Relaxed crystal structures

Na2TiF6 (P321), relaxed in r2SCAN:
{"group": "P321", "cell": {"a": 9.17, "c": 5.072}, "sites": [["Na", "3e", 0.3722, 0, 0], ["Na", "3f", 0.7078, 0, 0.5], ["Ti", "1a", 0, 0, 0], ["Ti", "2d", "1/3", "2/3", 0.5008], ["F", "6g", 0.0838, 0.1931, 0.7896], ["F", "6g", 0.1409, 0.5906, 0.7117], ["F", "6g", 0.2251, 0.4729, 0.2902]]}

BaTiF6 (R-3m), relaxed in r2SCAN:
{"group": "R-3m", "cell": {"a": 7.408, "c": 7.223}, "sites": [["Ba", "3b", 0, 0, 0.5], ["Ti", "3a", 0, 0, 0], ["F", "18h", 0.1163, -0.1163, 0.1562]]}

SrTiF6 (R-3m), relaxed in r2SCAN:
{"group": "R-3m", "cell": {"a": 7.157, "c": 6.986}, "sites": [["Sr", "3b", 0, 0, 0.5], ["Ti", "3a", 0, 0, 0], ["F", "18h", 0.1197, -0.1197, 0.1622]]}

SrTiF6 (R-3m), relaxed in PBEsol:
{"group": "R-3m", "cell": {"a": 7.149, "c": 6.97}, "sites": [["Sr", "3b", 0, 0, 0.5], ["Ti", "3a", 0, 0, 0], ["F", "18h", 0.1198, -0.1198, 0.1625]]}

TiF3 (R-3c), relaxed in r2SCAN:
{"group": "R-3c", "cell": {"a": 5.351, "c": 13.81}, "sites": [["Ti", "6b", 0, 0, 0], ["F", "18e", 0.5741, 0, 0.25]]}

K3Ti4F18 (R3), relaxed in r2SCAN:
{"group": "R3", "cell": {"a": 12.68, "c": 8.017}, "sites": [["K", "9b", 0.3798, 0.2272, 0.1487], ["Ti", "3a", 0, 0, 0.1339], ["Ti", "9b", 0.2068, 0.8844, 0.2975], ["F", "9b", 0.021, 0.14, 0.2759], ["F", "9b", 0.336, 0.0306, 0.4222], ["F", "9b", 0.8997, 0.0344, 1.0123], ["F", "9b", 0.3019, 0.8174, 0.3165], ["F", "9b", 0.0938, 0.773, 0.1575], ["F", "9b", 0.1276, 0.8154, 0.4893]]}

Ba3Ti4F18 (R3), relaxed in r2SCAN:
{"group": "R3", "cell": {"a": 12.33, "c": 8.227}, "sites": [["Ba", "9b", 0.4131, 0.2378, 0.1487], ["Ti", "3a", 0, 0, 0.1357], ["Ti", "9b", 0.1924, 0.8914, 0.3049], ["F", "9b", -0.0167, 0.1214, 0.2886], ["F", "9b", 0.3337, 0.0198, 0.4484], ["F", "9b", 0.9525, 0.0922, -0.014], ["F", "9b", 0.2676, 0.7904, 0.3218], ["F", "9b", 0.0589, 0.8003, 0.1466], ["F", "9b", 0.0972, 0.8, 0.4982]]}

Ba3Sc4F18 (R3), no spin, relaxed in r2SCAN:
{"group": "R3", "cell": {"a": 12.393, "c": 8.349}, "sites": [["Ba", "9b", 0.4192, 0.2415, 0.1487], ["Sc", "3a", 0, 0, 0.1401], ["Sc", "9b", 0.19, 0.8919, 0.3115], ["F", "9b", -0.027, 0.116, 0.2948], ["F", "9b", 0.3342, 0.0155, 0.4601], ["F", "9b", 0.9539, 0.0942, -0.0161], ["F", "9b", 0.2667, 0.7858, 0.3247], ["F", "9b", 0.0602, 0.8049, 0.1454], ["F", "9b", 0.0923, 0.7983, 0.5004]]}

TiF2 (Fm-3m), relaxed in r2SCAN:
{"group": "Fm-3m", "cell": {"a": 5.135}, "sites": [["Ti", "4a", 0, 0, 0], ["F", "8c", 0.25, 0.25, 0.25]]}

Ca5Ti3F16 (F222), relaxed in r2SCAN:
{"group": "F222", "cell": {"a": 10.647, "b": 7.533, "c": 15.054}, "sites": [["Ti", "4a", 0, 0, 0], ["Ti", "8h", 0.25, 0.25, 0.1252], ["Ca", "4b", 0, 0, 0.5], ["Ca", "8g", 0, 0, 0.2484], ["Ca", "8h", 0.25, 0.25, 0.6224], ["F", "16k", 0.1245, 0.0068, 0.1214], ["F", "16k", 0.1283, 0.0074, 0.3755], ["F", "16k", 0.1244, 0.2432, 0.0028], ["F", "8j", 0.1316, 0.25, 0.25], ["F", "8j", 0.6244, 0.25, 0.25]]}

Ca5Ti3F16 (R-3m), relaxed in r2SCAN:
{"group": "R-3m", "cell": {"a": 3.76, "c": 74.061}, "sites": [["Ti", "3a", 0, 0, 0], ["Ti", "6c", 0, 0, 0.3722], ["Ca", "3b", 0, 0, 0.5], ["Ca", "6c", 0, 0, 0.1233], ["Ca", "6c", 0, 0, 0.2535], ["F", "6c", 0, 0, 0.0295], ["F", "6c", 0, 0, 0.091], ["F", "6c", 0, 0, 0.1556], ["F", "6c", 0, 0, 0.2212], ["F", "6c", 0, 0, 0.2853], ["F", "6c", 0, 0, 0.3428], ["F", "6c", 0, 0, 0.4021], ["F", "6c", 0, 0, 0.4677]]}

Ca5Ti3F16 (R-3m), relaxed in r2SCAN:
{"group": "R-3m", "cell": {"a": 7.529, "c": 18.444}, "sites": [["Ca", "3a", 0, 0, 0], ["Ca", "3b", 0, 0, 0.5], ["Ca", "9d", 0.5, 0, 0.5], ["Ti", "9e", 0.5, 0, 0], ["F", "6c", 0, 0, 0.1244], ["F", "6c", 0, 0, 0.3717], ["F", "18h", 0.1622, 0.8378, 0.7056], ["F", "18h", 0.166, 0.834, 0.4548]]}
